Relaxed structures: P-3m1 HfS2(0001) on I41/amd ThSiO4(100)

4 cells of HfS2(0001) on 1 of ThSiO4(100), with [1-100] along [001]; the film is strained by +0.7% and −1.9% in the plane and +0.6% along its normal. The learned potential PET-MAD placed the film on the substrate, for up to three pairs of terminations. DFT then relaxed up to 6 Å on each side of the interface, with the rest of the substrate held and the rest of the film rigid, and the same atoms of each slab alone.

The interface (16 Hf, 48 O, 32 S, 12 Si and 12 Th atoms), relaxed in r2SCAN+rVV10:
120
Lattice="6.3307 0 0 0 7.1245 0 0 0 56" pbc="T T F"
O 5.184 3.557 6.542
O 5.887 7.122 6.538
O 3.647 1.237 7.64
O 1.098 2.316 7.636
O 1.097 4.799 7.633
O 3.648 5.877 7.635
Si 0.012 3.557 7.653
Th 3.281 3.558 7.735
Th 1.461 7.118 7.736
Si 4.732 7.12 7.654
O 5.36 3.561 9.009
O 5.721 7.122 9.007
O 2.652 3.563 9.99
O 2.095 7.12 9.99
Si 1.593 3.56 11.246
Si 3.154 7.119 11.245
O 4.195 1.256 11.259
O 0.554 2.298 11.26
Th 4.765 3.557 11.262
O 0.553 4.82 11.262
O 4.195 5.859 11.26
Th 6.312 7.122 11.261
O 2.121 0 12.511
O 2.627 3.562 12.511
O 5.792 0 13.552
O 5.287 3.562 13.552
Th 1.583 0 14.813
Si 4.748 0 14.813
O 3.704 1.261 14.813
O 1.044 2.302 14.813
Si 0 3.562 14.813
Th 3.165 3.562 14.813
O 1.044 4.823 14.813
O 3.704 5.864 14.813
O 5.792 0 16.073
O 5.287 3.562 16.073
O 2.121 0 17.115
O 2.627 3.562 17.115
Th 0 0 18.375
Si 3.165 0 18.375
O 4.21 1.261 18.375
O 0.539 2.302 18.375
Si 1.583 3.562 18.375
Th 4.748 3.562 18.375
O 0.539 4.823 18.375
O 4.21 5.864 18.375
O 2.121 0 19.636
O 2.627 3.562 19.636
O 5.792 0 20.677
O 5.287 3.562 20.677
Th 1.598 -0.001 21.928
Si 4.761 0 21.947
O 3.72 1.263 21.939
O 1.029 2.299 21.937
Th 3.152 3.562 21.923
Si 6.32 3.562 21.945
O 1.029 4.825 21.938
O 3.72 5.862 21.939
O 5.814 0 23.209
O 5.267 3.563 23.207
O 2.204 0 24.188
O 2.557 3.564 24.181
Th 0.108 0.001 25.489
Si 3.192 0.001 25.518
O 0.488 2.317 25.543
Si 1.562 3.562 25.506
Th 4.648 3.563 25.48
O 0.488 4.808 25.543
O 4.267 1.246 25.562
O 4.266 5.88 25.562
O 2.697 3.563 26.643
O 2.052 0 26.651
S 5.712 0.001 28.843
S 5.7 3.563 28.846
S 2.566 1.78 28.944
S 2.566 5.346 28.944
Hf 0.48 1.781 30.315
Hf 0.48 5.344 30.314
Hf 3.601 0 30.368
Hf 3.606 3.562 30.378
S 1.49 0.001 31.788
S 4.716 1.778 31.788
S 1.488 3.563 31.786
S 4.716 5.348 31.788
S 5.783 0.001 34.793
S 2.618 1.782 34.793
S 5.783 3.563 34.793
S 2.618 5.344 34.793
Hf 3.689 0.001 36.238
Hf 0.523 1.782 36.238
Hf 3.689 3.563 36.238
Hf 0.523 5.345 36.238
S 1.588 0.002 37.683
S 4.753 1.783 37.683
S 1.588 3.564 37.683
S 4.753 5.345 37.683
S 5.783 0.001 40.712
S 2.618 1.782 40.712
S 5.783 3.563 40.712
S 2.618 5.344 40.712
Hf 3.689 0.001 42.157
Hf 0.523 1.782 42.157
Hf 3.689 3.563 42.157
Hf 0.523 5.345 42.157
S 1.588 0.002 43.602
S 4.753 1.783 43.602
S 1.588 3.564 43.602
S 4.753 5.345 43.602
S 2.651 1.779 46.612
S 5.816 3.56 46.612
S 2.651 5.341 46.612
S 5.816 7.122 46.612
Hf 0.555 1.774 48.056
Hf 3.72 3.555 48.056
Hf 0.555 5.336 48.056
Hf 3.72 7.117 48.056
S 4.789 1.78 49.502
S 1.624 3.561 49.502
S 4.789 5.343 49.502
S 1.624 7.124 49.502

The strained slab of P-3m1 HfS2(0001) alone (16 Hf and 32 S atoms), relaxed in r2SCAN+rVV10:
48
Lattice="6.3307 0 0 0 7.1245 0 0 0 33.6" pbc="T T F"
S 5.752 0.006 6.5
S 2.587 1.788 6.5
S 5.752 3.569 6.5
S 2.587 5.35 6.5
Hf 3.658 0.005 7.946
Hf 0.493 1.786 7.946
Hf 3.658 3.567 7.946
Hf 0.493 5.349 7.946
S 1.56 0.007 9.388
S 4.725 1.788 9.388
S 1.56 3.569 9.388
S 4.725 5.35 9.388
S 5.789 0.001 12.39
S 2.624 1.782 12.39
S 5.789 3.563 12.39
S 2.624 5.344 12.39
Hf 3.694 0.001 13.835
Hf 0.529 1.783 13.835
Hf 3.694 3.564 13.835
Hf 0.529 5.345 13.835
S 1.594 0.002 15.28
S 4.759 1.783 15.28
S 1.594 3.564 15.28
S 4.759 5.345 15.28
S 5.789 0.001 18.309
S 2.624 1.782 18.309
S 5.789 3.563 18.309
S 2.624 5.344 18.309
Hf 3.694 0.001 19.754
Hf 0.529 1.783 19.754
Hf 3.694 3.564 19.754
Hf 0.529 5.345 19.754
S 1.594 0.002 21.2
S 4.759 1.783 21.2
S 1.594 3.564 21.2
S 4.759 5.345 21.2
S 2.656 1.779 24.209
S 5.821 3.56 24.209
S 2.656 5.342 24.209
S 5.821 7.123 24.209
Hf 0.56 1.774 25.653
Hf 3.725 3.555 25.653
Hf 0.56 5.336 25.653
Hf 3.725 7.117 25.653
S 1.629 -0.001 27.1
S 4.795 1.78 27.1
S 1.629 3.562 27.1
S 4.795 5.343 27.1
